Relaxed surfaces of Sc2Ni2Cd3 (Cmmm)

Miller indices refer to the conventional cell with roughly a = 3.8 Å, b = 20.7 Å, c = 3.4 Å. A slab's termination, or an adsorbate's site, needn't be the most stable one. Unless it was free, the lattice is the bulk crystal's, which may come from another functional.

A (010) slab (12 Cd, 8 Ni and 8 Sc atoms), relaxed in r2SCAN:
28
Lattice="3.3568 0 0 0 7.4431 0 0 0 35.3855" pbc="T T F"
Cd 0 0 7.873
Cd 1.678 2.158 9.05
Cd 1.678 5.285 9.05
Sc 0 0 11.058
Sc 0 3.722 11.1
Ni 1.678 1.837 11.782
Ni 1.678 5.606 11.782
Ni 1.678 0 13.326
Ni 1.678 3.722 13.308
Sc 0 1.856 14.058
Sc 0 5.587 14.058
Cd 1.678 0 15.979
Cd 1.678 3.722 15.98
Cd 0 1.85 17.693
Cd 0 5.593 17.693
Cd 1.678 0 19.406
Cd 1.678 3.722 19.405
Sc 0 1.856 21.327
Sc 0 5.587 21.327
Ni 1.678 0 22.06
Ni 1.678 3.722 22.078
Ni 1.678 1.837 23.604
Ni 1.678 5.606 23.604
Sc 0 0 24.328
Sc 0 3.722 24.286
Cd 1.678 2.158 26.336
Cd 1.678 5.285 26.336
Cd 0 0 27.513

A (010) slab (6 Cd, 4 Ni and 4 Sc atoms), relaxed in r2SCAN with the first 7 atoms held:
14
Lattice="3.3568 0 0 0 3.7215 0 0 0 33.6946" pbc="T T F"
Ni 1.678 1.861 11.813
Ni 1.678 0 13.33
Sc 0 1.861 14.078
Cd 1.678 0 16.002
Cd 0 1.861 17.693
Cd 1.678 0 19.384
Sc 0 1.861 21.308
Cd 0 0 7.564
Cd 1.678 1.861 9.106
Sc 0 0 11.096
Ni 1.678 0 22.067
Ni 1.678 1.861 23.551
Sc 0 0 24.301
Cd 1.678 1.861 26.242
